Relaxed structures: amorphous SiO2/HfO2 with an oxide layer of 75% W and 25% Gd

Each slab has the added oxide between SiO2 below and HfO2 above. Learned potentials melted, quenched and relaxed it. DFT then relaxed only its middle, for up to 12 steps.

A slab (Gd2Hf24O117Si24W6), relaxed in r2SCAN:
173
Lattice="10.5 0 0 0 10.5 0 0 0 30" pbc="T T F"
O 6.755 5.609 5.141
O 3.919 6.022 5.131
O 9.316 6.219 5.148
O 10.026 8.776 5.147
O 8.464 3.611 5.315
O 1.366 6.71 5.313
O 8.96 0.891 5.529
Si 8.218 5.173 5.714
Si 10.4 7.28 5.715
O 2.693 2.35 5.827
Si 5.292 5.45 5.814
O 5.055 3.831 5.882
O 0.951 0.298 5.995
Si 9.948 10.167 5.997
Si 8.991 2.382 6.234
Si 2.692 6.386 6.165
O 4.995 1.237 6.522
Si 4.161 2.634 6.499
O 0.071 2.704 6.506
Si 1.38 1.749 6.593
O 3.12 7.67 7.059
O 5.299 9.043 7.133
O 5.401 6.365 7.181
O 2.547 5.173 7.258
O 8.339 5.241 7.333
O 10.437 7.407 7.346
O 9.418 9.768 7.496
Si 5.199 0.071 7.648
O 8.08 2.36 7.588
Si 4.609 7.704 7.716
O 3.86 3.095 8.021
O 1.715 1.569 8.156
Si 9.597 8.398 8.345
O 6.625 0.3 8.356
O 3.906 0.121 8.626
Si 3.162 4.442 8.586
O 8.208 7.57 8.615
Si 8.342 5.941 8.774
Si 7.528 1.529 8.868
Si 2.672 0.925 9.264
O 4.917 7.596 9.319
O 4.379 5.114 9.422
O 6.92 5.596 9.479
O 10.345 8.583 9.749
O 8.764 0.977 9.753
O 2.041 4.404 9.763
O 9.513 5.494 9.777
O 6.56 2.349 9.895
Si 5.472 6.168 9.909
O 1.735 10.489 10.174
O 3.263 2.021 10.263
Si 8.889 0.686 11.349
Si 2.07 4.724 11.394
Si 9.704 5.585 11.402
Si 10.086 8.594 11.358
Si 6.364 2.272 11.52
O 5.707 6.287 11.55
O 8.799 9.574 11.615
Si 1.25 0.226 11.706
O 10.39 1.14 11.79
O 0.47 4.685 11.787
Si 3.426 2.049 11.867
O 2.752 6.085 11.878
O 9.908 7.11 11.881
O 6.234 3.784 12.009
O 7.67 1.467 12.083
O 4.981 1.641 12.092
O 8.31 5.224 12.135
O 2.864 3.526 12.223
O 0.837 9.234 12.177
Si 6.725 5.249 12.374
O 2.465 0.901 12.512
Gd 3.966 6.653 13.578
O 6.267 5.605 13.88
O 4.942 8.592 14.264
O 6.256 0.578 14.753
O 3.264 4.999 14.848
O 2.182 7.737 14.815
O 2.885 2.083 14.941
O 5.455 3.253 14.896
O 0.694 4.196 14.878
O 7.529 8.218 15.038
O 8.341 4.567 15.427
W 6.08 9.438 15.364
W 2.356 3.639 15.561
W 6.446 4.545 15.614
O 10.409 9.185 15.831
W 1.413 8.223 16.313
Hf 10.018 4.773 16.41
O 5.473 5.777 16.358
Gd 4.974 1.7 16.5
O 10.331 6.745 16.451
Hf 8.78 8.249 16.515
O 5.051 9.864 16.777
O 2.423 9.605 16.879
O 7.63 9.846 16.977
O 6.701 3.319 17.119
O 3.49 3.383 17.123
O 1.066 3.501 17.116
O 7.829 6.507 17.353
O 2.161 6.785 17.408
O 9.335 4.319 18.356
O 3.563 1.235 18.538
O 0.75 8.712 18.531
O 4.035 5.43 18.645
O 6.216 1.346 18.702
O 8.752 1.383 18.728
Hf 2.258 2.9 18.714
O 8.702 8.375 18.747
O 1.039 1.262 18.783
O 6.245 8.208 18.844
Hf 7.626 3.055 18.927
Hf 2.3 10.104 18.948
Hf 7.574 10.232 18.96
O 6.779 5.027 19.135
W 7.487 6.799 19.096
O 3.304 8.251 19.08
O 1.536 4.873 19.177
W 2.628 6.439 19.167
O 3.828 3.213 20.145
Hf 4.876 1.392 20.209
Hf 10.247 4.684 20.205
O 9.023 6.471 20.197
Hf 10.249 8.444 20.193
Hf 10.157 1.358 20.262
Hf 5.072 4.833 20.309
Hf 4.862 8.434 20.372
O 9.044 10.114 20.45
O 3.778 10.185 20.482
O 9.014 3.134 20.555
O 1.15 6.806 20.594
O 1.038 3.019 20.665
O 6.308 3.071 20.665
O 1.079 10.055 20.714
O 6.293 10.099 20.663
O 3.802 6.543 20.767
O 6.326 6.72 20.766
O 5.179 1.363 22.362
O 10.429 1.369 22.36
O 5.183 4.864 22.362
O 10.432 4.87 22.361
O 5.184 8.369 22.365
O 10.436 8.362 22.363
O 2.454 1.363 22.555
O 7.703 1.365 22.559
O 2.457 4.864 22.558
O 7.707 4.865 22.556
O 2.462 8.363 22.556
O 7.71 8.362 22.558
Hf 1.34 3.114 22.843
Hf 6.589 3.115 22.846
Hf 1.342 6.615 22.846
Hf 6.593 6.614 22.847
Hf 1.342 10.112 22.843
Hf 6.59 10.113 22.847
Hf 3.925 1.362 23.945
Hf 9.174 1.364 23.944
Hf 3.925 4.862 23.946
Hf 9.177 4.864 23.946
Hf 3.928 8.363 23.948
Hf 9.179 8.363 23.946
O 5.216 3.113 24.314
O 10.467 3.116 24.312
O 5.22 6.611 24.316
O 10.47 6.614 24.318
O 5.22 10.115 24.32
O 10.469 10.116 24.311
O 2.776 3.111 24.372
O 8.026 3.116 24.373
O 2.778 6.614 24.376
O 8.029 6.613 24.375
O 2.777 10.112 24.372
O 8.028 10.113 24.373

A slab (Gd2Hf24O117Si24W6), relaxed in r2SCAN:
173
Lattice="10.5 0 0 0 10.5 0 0 0 30" pbc="T T F"
O 10.09 9.16 5.114
O 9.346 1.275 5.198
O 10.116 6.56 5.183
O 9.196 4.045 5.329
O 2.081 8.043 5.423
Si 0.441 7.893 5.695
O 7.469 5.895 5.864
Si 9.2 10.285 5.889
Si 9.087 5.543 5.974
O 4.703 9.292 6.013
O 7.614 9.796 5.986
Si 9.341 2.633 6.118
O 5.853 1.203 6.18
O 4.55 5.86 6.17
Si 3.198 8.731 6.495
Si 6.062 10.117 6.525
O 5.995 3.833 6.641
Si 6.083 5.442 6.637
O 0.166 2.857 7.02
Si 6.465 2.39 7.123
O 8.076 2.392 7.098
O 2.293 9.936 7.089
O 0.282 7.858 7.336
O 10.027 10.475 7.295
O 1.754 5.787 7.438
Si 3.392 6.002 7.371
O 9.614 5.577 7.551
O 3.493 7.612 7.648
Si 1.002 10.329 7.989
O 6.267 6.156 8.08
Si 0.398 6.431 8.147
O 6.15 9.936 8.141
O 3.85 4.76 8.341
O 1.461 1.271 8.57
O 6.029 2.026 8.64
Si 0.568 2.601 8.562
O 1.627 3.713 8.991
Si 6.611 0.547 9.251
O 0.359 9.674 9.401
O 8.218 0.252 9.47
Si 2.989 4.232 9.645
Si 6.236 6.652 9.596
O 0.45 6.643 9.722
O 9.986 2.636 9.79
O 5.55 8.149 9.798
O 7.717 6.575 10.221
O 2.834 7.749 10.286
Si 9.498 10.056 10.254
O 5.027 5.994 10.53
O 3.687 3.159 10.647
O 5.875 0.373 10.661
O 2.429 5.295 10.735
Si 1.69 6.716 10.782
Si 4.372 7.527 10.76
O 9.03 8.712 11.01
O 9.909 0.629 11.426
Si 10.247 2.201 11.351
Si 8.257 7.394 11.529
O 1.368 2.359 11.75
Si 5.795 0.761 12.22
O 1.21 7.006 12.272
O 4.407 8.046 12.26
O 4.191 1.254 12.378
W 3.064 2.664 12.41
O 9.493 3.119 12.433
O 9.213 6.444 12.406
O 7.013 7.763 12.45
O 6.789 1.861 12.743
O 3.663 4.275 13.135
Si 5.71 8.37 13.176
O 5.904 9.97 13.161
Si 0.067 6.456 13.283
O 0.365 4.93 13.772
Si 9.892 3.63 13.965
O 2.636 2.379 14.212
O 10.47 7.43 14.566
O 5.476 7.764 14.595
O 10.488 2.379 14.747
Gd 7.481 1.888 14.798
O 8.517 4.001 14.772
O 5.34 2.991 15
O 2.565 7.266 15.011
W 3.902 3.937 15.099
O 1.584 9.858 15.437
O 8.721 0.211 15.669
O 5.927 0.538 15.677
O 4.507 5.487 15.684
W 1.288 8.138 15.779
Gd 1.437 1.521 16.14
O 7.305 6.013 16.145
Hf 5.611 7.164 16.433
O 2.952 3.414 16.589
O 7.092 8.557 16.583
O 3.48 0.866 16.782
W 8.166 4.561 16.83
O 10.033 8.602 16.79
O 4.378 8.94 16.828
O 7.135 3.071 16.873
W 8.364 9.71 17.121
W 5.054 0.177 17.167
O 9.919 4.127 17.186
O 1.757 7.673 17.59
O 7.134 0.296 17.98
O 4.859 6.952 18.334
O 9.62 0.023 18.43
O 5.05 1.789 18.507
O 1.424 2.016 18.471
O 7.778 4.947 18.537
O 4.94 4.313 18.645
O 8.546 8.287 18.732
Hf 3.225 3.304 18.848
O 1.634 4.575 18.761
Hf 0.124 8.637 18.764
O 1.815 9.779 18.817
Hf 3.487 8.434 18.862
O 5.023 9.769 18.97
O 8.583 2.457 19.082
Hf 6.667 3.118 19.135
Hf 10.414 3.268 19.14
O 10.491 7.066 20.017
Hf 8.613 0.672 20.226
Hf 5.036 5.736 20.152
O 3.15 7.018 20.207
Hf 1.575 0.624 20.288
O 3.243 1.827 20.319
Hf 1.516 5.782 20.348
Hf 4.921 0.669 20.367
O 6.726 1.576 20.505
O 6.558 6.929 20.502
O 10.413 1.724 20.552
Hf 8.257 7.678 20.553
O 6.445 4.27 20.727
O 10.488 4.421 20.745
O 3.308 4.466 20.688
O 10.276 9.641 20.712
O 7.313 9.512 20.786
O 3.342 9.758 20.781
O 1.576 0.422 22.39
O 5.088 0.416 22.394
O 8.588 0.421 22.392
O 1.571 5.669 22.387
O 5.087 5.666 22.389
O 8.575 5.672 22.39
O 1.576 3.146 22.581
O 5.079 3.14 22.578
O 8.577 3.145 22.583
O 1.582 8.396 22.576
O 5.084 8.393 22.582
O 8.583 8.394 22.587
Hf 3.328 4.259 22.868
Hf 6.828 4.263 22.873
Hf 10.326 4.264 22.871
Hf 3.333 9.512 22.873
Hf 6.835 9.512 22.876
Hf 10.332 9.516 22.874
Hf 1.577 1.679 23.972
Hf 5.08 1.678 23.973
Hf 8.579 1.678 23.973
Hf 1.579 6.929 23.967
Hf 5.081 6.926 23.971
Hf 8.581 6.926 23.974
O 3.33 0.387 24.341
O 6.836 0.388 24.345
O 10.332 0.388 24.348
O 3.329 5.636 24.333
O 6.83 5.637 24.346
O 10.326 5.638 24.343
O 3.329 2.828 24.398
O 6.825 2.829 24.402
O 10.327 2.83 24.4
O 3.33 8.076 24.399
O 6.83 8.078 24.404
O 10.335 8.079 24.4

A slab (Gd2Hf24O117Si24W6), relaxed in r2SCAN:
173
Lattice="10.5 0 0 0 10.5 0 0 0 30" pbc="T T F"
O 8.869 8.301 5.018
O 10.175 5.834 5.14
O 0.759 0.532 5.276
O 0.396 3.266 5.321
O 6.502 7.397 5.266
O 6.655 10.052 5.269
O 6.299 2.237 5.405
O 8.28 4 5.42
O 0.887 8.255 5.58
Si 10.03 7.358 5.706
Si 7.415 8.677 5.663
Si 9.808 4.388 5.814
O 5.803 4.938 5.818
Si 6.811 3.659 6.011
Si 0.844 1.93 6.126
Si 6.358 0.833 6.25
Si 0.954 9.727 6.262
Si 6.037 6.415 6.461
O 2.39 1.992 6.689
O 2.43 9.941 6.93
O 4.859 0.7 6.966
O 7.738 0.859 7.148
O 4.779 7.23 7.103
O 10.222 1.77 7.326
O 9.678 7.114 7.269
O 7.6 8.695 7.305
O 10.159 9.803 7.284
Si 3.263 0.778 7.4
O 9.866 4.404 7.429
O 6.827 3.411 7.608
O 7.197 6.24 7.62
Si 9.21 0.554 7.795
Si 8.287 7.394 8.038
O 2.878 5.903 8.17
O 4.265 3.652 8.427
Si 3.914 7.117 8.446
Si 5.822 3.374 8.844
O 1.564 3.83 8.772
Si 10.457 4.02 8.864
O 3.118 0.946 9.015
Si 2.992 4.504 8.974
O 3.044 8.363 9.004
O 8.929 0.276 9.368
O 5.962 1.931 9.539
O 8.615 7.573 9.605
O 10.032 2.728 9.747
O 4.876 6.737 9.703
O 9.916 5.223 9.833
O 6.337 4.488 9.882
O 0.737 8.077 10.274
Si 2.318 8.399 10.465
Si 2.898 0.879 10.634
O 3.272 4.826 10.555
Si 9.707 7.896 10.771
Si 8.642 0.208 10.975
Si 4.155 6.119 11.037
Si 5.878 1.577 11.127
O 1.701 1.898 11.104
O 2.434 9.882 11.055
Si 0.151 2.4 11.245
O 7.075 0.487 11.359
O 4.337 1.116 11.37
Si 9.525 5.085 11.408
Si 6.453 4.474 11.495
O 3.057 7.286 11.455
O 9.127 9.225 11.486
O 9.604 1.268 11.736
O 7.982 4.879 11.834
O 9.864 6.648 11.898
O 6.167 2.949 11.967
O 10.453 3.873 12.006
O 5.34 5.576 12.013
O 0.648 1.535 13.952
Gd 0.278 7.153 14.264
O 8.28 7.19 14.251
O 4.711 2.144 14.559
O 0.691 9.193 14.624
O 5.337 6.603 14.949
O 2.504 6.379 15.048
O 8.831 0.316 15.128
W 0.145 0.371 15.129
W 7.08 6.532 15.415
O 6.137 10.215 15.376
W 4.757 0.884 15.736
O 7.403 4.808 15.715
O 3.181 0.161 15.904
O 10.229 6.483 16.102
W 3.699 6.138 16.382
O 4.662 4.662 16.685
Hf 7.565 0.244 16.796
O 0.539 1.008 16.756
O 7.106 7.35 17.016
O 4.42 7.563 17.219
O 5.649 1.537 17.283
O 8.261 2.088 17.278
O 0.625 3.65 17.453
Gd 6.68 3.733 17.612
Hf 0.215 5.526 17.658
O 2.393 5.745 17.745
O 9.102 9.845 17.709
Hf 10.075 2.218 18.165
O 8.898 4.977 18.274
O 6.473 9.641 18.279
O 1.818 9.219 18.592
Hf 5.849 7.655 18.753
O 6.452 5.572 19.163
O 3.664 0.53 19.474
O 0.768 1.108 19.482
Hf 8.687 9.453 19.531
O 0.485 6.374 19.56
O 6.26 2.752 19.678
O 4.058 6.858 19.659
O 7.813 7.669 19.693
Hf 5.686 0.501 19.774
O 7.773 0.649 19.852
Hf 2.481 5.342 19.866
W 2.071 10.3 19.918
O 9.463 2.826 19.999
O 4.075 4.17 19.961
Hf 8.517 5.793 20.038
O 5.359 8.966 20.406
O 1.46 3.866 20.605
O 10.342 9.149 20.554
W 5.682 4.457 20.784
O 7.683 4.335 21.046
O 2.407 8.867 21.187
Hf 7.707 2.211 21.297
Hf 0.554 2.251 21.308
Hf 0.592 7.517 21.364
Hf 4.114 7.772 21.403
O 1.987 0.891 21.675
O 6.05 0.921 21.662
O 5.529 6.122 21.707
O 2.362 6.367 21.657
O 9.511 6.354 21.729
O 9.354 1.193 21.888
O 5.695 3.438 22.171
O 0.574 2.238 23.436
O 4.078 2.233 23.435
O 7.582 2.237 23.439
O 0.578 7.488 23.448
O 4.08 7.484 23.444
O 7.585 7.486 23.443
O 0.581 4.961 23.643
O 4.077 4.957 23.633
O 7.583 4.96 23.638
O 0.582 10.208 23.635
O 4.083 10.206 23.629
O 7.586 10.209 23.633
Hf 2.332 0.823 23.915
Hf 5.834 0.824 23.918
Hf 9.333 0.828 23.921
Hf 2.331 6.075 23.931
Hf 5.83 6.074 23.924
Hf 9.332 6.077 23.932
Hf 0.579 3.486 25.025
Hf 4.078 3.486 25.02
Hf 7.58 3.488 25.025
Hf 0.583 8.742 25.03
Hf 4.084 8.74 25.025
Hf 7.585 8.74 25.026
O 2.328 2.192 25.386
O 5.83 2.193 25.391
O 9.33 2.195 25.396
O 5.827 4.634 25.448
O 2.332 7.447 25.401
O 5.835 7.444 25.396
O 9.332 7.447 25.405
O 2.335 9.889 25.449
O 5.834 9.886 25.447
O 2.332 4.634 25.458
O 9.329 4.637 25.457
O 9.334 9.891 25.453

A slab (Gd2Hf24O117Si24W6), relaxed in r2SCAN:
173
Lattice="10.5 0 0 0 10.5 0 0 0 30" pbc="T T F"
O 4.819 0.511 5.063
O 2.461 5.691 5.226
O 5.513 8.206 5.215
O 1.726 8.403 5.33
O 7.354 10.024 5.331
O 10.147 10.12 5.303
O 2.208 0.648 5.391
O 3.628 3.132 5.417
O 5.112 5.533 5.404
O 7.657 6.452 5.368
O 10.402 6.494 5.597
Si 3.611 1.467 5.739
Si 5.764 9.775 5.658
Si 3.704 4.766 5.829
Si 6.106 6.777 5.807
Si 1.202 9.896 5.809
Si 1.471 6.856 5.864
Si 8.765 9.824 6.147
Si 8.962 6.721 6.339
O 8.879 8.307 6.744
O 8.666 0.412 7.337
O 3.866 1.414 7.34
O 5.441 9.821 7.265
O 3.632 4.993 7.45
O 6.324 6.992 7.412
O 1.096 9.805 7.414
O 8.414 3.063 7.485
O 1.766 6.825 7.473
O 8.94 5.704 7.618
Si 7.987 1.631 8.134
Si 5.03 0.634 8.157
O 6.371 1.542 8.207
Si 3.048 6.274 8.295
Si 8.961 4.293 8.415
O 4.09 7.516 8.493
O 0.04 3.918 8.776
Si 5.65 7.144 8.834
O 0.194 1.202 8.901
Si 1.06 10.303 8.916
O 2.455 0.374 9.407
Si 0.717 2.643 9.483
O 2.326 3.029 9.533
O 5.651 5.665 9.512
O 2.597 5.776 9.748
O 4.815 0.304 9.764
O 8.173 1.913 9.799
O 6.447 8.165 9.782
O 8.289 4.458 9.866
O 0.884 9.004 9.914
Si 3.457 0.386 10.645
Si 7.831 3.192 10.803
O 0.684 2.479 11.145
Si 5.875 5.338 11.091
Si 2.271 2.935 11.187
O 6.326 3.769 11.231
Si 2.874 5.795 11.326
Si 6.835 8.033 11.378
Si 1.547 8.681 11.387
O 3.305 1.724 11.584
O 8.345 8.622 11.593
O 2.935 9.614 11.597
O 6.928 6.415 11.689
O 4.434 5.78 11.757
O 2.12 7.192 11.793
O 2.372 4.364 11.937
O 8.634 2.98 12.179
O 5.713 8.754 12.24
O 0.377 9.114 12.391
O 8.953 0.469 12.614
Si 9.298 9.413 12.622
Si 8.94 1.912 13.381
Gd 4.235 8.81 13.797
O 9.036 8.849 14.139
O 10.404 2.002 14.156
O 7.843 2.066 14.531
O 3.676 0.242 14.818
O 7.47 6.557 14.829
O 4.685 6.965 14.83
O 1.967 8.457 14.885
O 6.197 9.151 14.949
W 7.672 8.212 15.211
O 4.873 2.409 15.865
O 5.814 4.734 15.892
Hf 0.3 1.661 16.016
W 3.54 1.33 16.227
O 3.015 5.423 16.169
O 2.124 2.627 16.268
Gd 7.042 2.819 16.355
W 4.742 6.037 16.352
O 9.584 0.077 16.477
O 1.685 0.153 16.61
W 1.813 8.73 16.626
O 8.116 8.392 16.968
O 9.482 2.675 17.064
O 3.364 8.108 17.132
O 0.402 4.834 17.183
O 6.872 0.485 17.266
O 0.478 7.691 17.268
O 7.913 4.702 17.403
O 5.614 7.152 17.573
O 4.184 0.664 17.756
Hf 2.34 4.484 17.805
W 8.455 10.161 17.834
W 9.465 4.322 18.135
O 4.35 4.751 18.265
O 6.694 2.595 18.853
O 2.117 2.921 18.96
O 8.643 0.971 19.06
O 1.782 5.949 19.133
O 1.748 9.023 19.106
O 9.54 9.138 19.062
Hf 5.758 0.716 19.199
O 9.435 5.928 19.248
O 7.037 9.374 19.227
Hf 0.363 7.571 19.43
Hf 5.657 7.804 19.489
O 6.524 5.91 19.644
O 9.477 3.401 19.732
Hf 5.59 4.042 19.718
O 4.611 9.664 19.904
O 4.601 2.073 20.125
O 4.043 7.33 20.521
Hf 2.827 9.283 20.706
Hf 8.353 2.111 20.835
Hf 2.755 2.514 20.772
Hf 2.767 5.801 20.891
Hf 8.094 6.068 20.859
Hf 8.441 9.473 20.886
O 4.11 4.33 21.015
O 9.431 7.661 21.031
O 6.865 0.68 21.121
O 2.088 0.628 21.195
O 7.171 4.061 21.253
O 1.571 7.596 21.264
O 6.902 7.747 21.271
O 9.473 0.594 21.388
O 1.576 4.149 21.37
O 2.818 2.388 22.93
O 8.07 2.388 22.948
O 2.813 5.886 22.93
O 8.066 5.891 22.947
O 2.819 9.401 22.931
O 8.074 9.398 22.948
O 0.288 2.388 23.134
O 5.544 2.39 23.14
O 0.285 5.887 23.131
O 5.54 5.892 23.134
O 0.291 9.389 23.136
O 5.545 9.393 23.139
Hf 1.405 0.64 23.416
Hf 6.66 0.641 23.433
Hf 1.402 4.138 23.414
Hf 6.656 4.14 23.43
Hf 1.4 7.638 23.413
Hf 6.655 7.641 23.431
Hf 4.065 2.389 24.521
Hf 9.322 2.385 24.531
Hf 4.064 5.889 24.518
Hf 9.32 5.886 24.53
Hf 4.068 9.393 24.519
Hf 9.325 9.388 24.531
O 2.774 0.644 24.892
O 8.028 0.64 24.91
O 2.771 4.141 24.887
O 5.21 4.143 24.948
O 8.024 4.139 24.904
O 10.467 4.137 24.949
O 2.771 7.642 24.882
O 5.21 7.64 24.95
O 8.025 7.64 24.904
O 10.467 7.634 24.946
O 5.214 0.64 24.953
O 10.472 0.637 24.951

A slab (Gd2Hf24O117Si24W6), relaxed in r2SCAN:
173
Lattice="10.5 0 0 0 10.5 0 0 0 30" pbc="T T F"
O 3.032 5.545 5.036
O 3.666 2.724 5.112
O 1.016 7.548 5.07
O 8.821 7.913 5.337
O 10.329 9.98 5.261
O 4.324 0.111 5.497
O 6.169 8.656 5.461
O 1.853 0.997 5.644
O 6.963 6.157 5.7
Si 2.386 6.914 5.717
O 3.54 8.05 5.698
Si 10.304 8.427 5.739
O 9.912 2.078 5.757
Si 3.625 4.202 5.802
Si 3.38 1.358 5.964
Si 7.364 7.682 6.004
Si 4.714 9.126 6.042
Si 0.332 0.782 6.079
O 7.902 3.769 6.189
O 5.187 4.408 6.169
O 10.488 4.592 6.481
Si 6.7 4.818 6.546
Si 9.413 3.357 6.624
O 2.556 3.998 7.025
O 1.871 6.428 7.201
Si 1.29 4.928 7.437
O 10.494 8.426 7.369
O 3.558 1.579 7.571
O 7.48 7.823 7.604
O 4.841 9.188 7.643
O 0.295 0.471 7.683
O 9.469 2.91 8.185
O 6.757 5.049 8.158
Si 10.331 9.633 8.458
O 4.723 3.605 8.785
O 8.767 9.815 8.806
Si 4.152 2.074 8.964
O 0.868 4.627 8.951
Si 7.766 8.554 9.012
Si 5.082 9.803 9.12
O 5.275 0.919 9.243
Si 5.873 4.533 9.421
Si 10.221 3.589 9.477
O 6.424 9.121 9.67
O 0.76 9.315 9.727
O 3.007 1.927 10.088
O 5.178 5.841 10.071
O 8.476 7.617 10.124
O 3.877 9.317 10.082
O 0.391 2.347 10.215
O 9.412 4.477 10.564
O 6.522 3.695 10.682
Si 1.698 1.901 11.037
Si 0.917 9.459 11.34
Si 4.65 5.911 11.6
Si 3.815 8.851 11.632
O 1.263 0.493 11.674
Si 8.741 7.924 11.709
O 3.248 5.117 11.757
O 2.229 8.7 11.928
O 4.463 7.427 11.975
O 10.028 8.894 11.96
Si 9.347 4.907 12.139
O 2.025 2.886 12.245
Si 6.589 3.901 12.322
O 9.059 6.479 12.331
O 7.402 8.582 12.335
O 4.86 9.774 12.48
O 5.737 5.255 12.601
O 8.119 4.075 12.759
O 0.158 4.532 12.996
W 2.055 4.57 13.116
Si 6.277 9.36 13.203
O 6.011 2.749 13.312
O 6.912 0.321 13.568
O 1.965 6.36 13.758
O 2.808 3.929 14.502
O 6.033 8.572 14.577
W 6.542 1.66 14.812
O 1.216 8.979 15.034
O 3.787 7.511 15.288
O 7.776 2.919 15.383
W 1.773 7.27 15.436
O 0.033 1.137 15.45
O 5.048 1.498 15.743
O 0.146 6.56 15.676
O 7.089 6.493 15.877
O 7.677 0.609 15.98
W 5.531 7.402 16.005
W 9.165 1.755 16.426
O 2.397 5.631 16.362
Hf 0.738 9.953 16.779
O 4.839 5.916 17.014
O 2.652 0.03 17.187
Gd 8.977 6.514 17.2
O 3.149 3.191 17.318
O 9.55 3.362 17.26
O 2.005 8.077 17.271
O 9.902 8.573 17.323
O 5.721 8.506 17.383
W 3.361 4.935 17.722
O 9.6 0.712 17.795
Hf 3.959 1.407 17.787
O 5.729 2.156 18.295
O 10.268 5.691 18.905
Hf 2.749 8.905 18.93
O 2.266 5.514 18.968
O 7.845 7.475 19.014
O 1.05 10.199 19.045
O 7.787 4.847 19.093
O 4.552 10.156 19.087
O 4.708 4.692 19.224
Hf 9.665 3.779 19.314
O 7.672 10.032 19.371
Hf 6.165 8.665 19.482
Gd 9.669 8.892 19.515
Hf 6.364 3.477 19.605
O 4.191 7.616 19.577
O 3.114 1.71 19.689
O 8.226 2.436 19.791
O 0.594 2.646 20.013
O 1.454 7.894 20.077
Hf 1.137 0.914 20.642
Hf 0.867 6.139 20.665
Hf 7.985 6.201 20.711
Hf 4.462 0.772 20.834
Hf 7.767 0.831 20.82
Hf 4.511 6.011 20.785
O 6.02 2.054 21.026
O 6.245 7.278 20.953
O 9.732 0.064 21.132
O 9.605 7.303 21.058
O 9.629 4.73 21.212
O 6.206 4.795 21.27
O 2.684 5.254 21.339
O 6.085 9.982 21.258
O 2.738 10.185 21.263
O 0.924 0.805 22.899
O 4.432 0.807 22.894
O 7.935 0.801 22.903
O 0.921 6.053 22.899
O 4.43 6.052 22.895
O 7.926 6.051 22.899
O 0.925 3.528 23.087
O 4.428 3.531 23.088
O 7.926 3.524 23.088
O 0.929 8.78 23.09
O 4.433 8.782 23.079
O 7.935 8.777 23.09
Hf 2.676 4.648 23.381
Hf 6.179 4.649 23.382
Hf 9.674 4.647 23.381
Hf 2.682 9.9 23.377
Hf 6.186 9.9 23.377
Hf 9.682 9.9 23.388
Hf 0.927 2.064 24.48
Hf 4.429 2.065 24.477
Hf 7.928 2.063 24.483
Hf 0.926 7.314 24.479
Hf 4.429 7.317 24.472
Hf 7.928 7.312 24.481
O 2.683 0.776 24.844
O 6.18 0.776 24.846
O 2.677 6.028 24.845
O 9.682 0.775 24.86
O 2.676 3.216 24.908
O 6.177 3.217 24.912
O 9.676 3.215 24.908
O 6.179 6.026 24.851
O 9.676 6.023 24.851
O 2.682 8.467 24.902
O 6.177 8.468 24.902
O 9.679 8.465 24.915
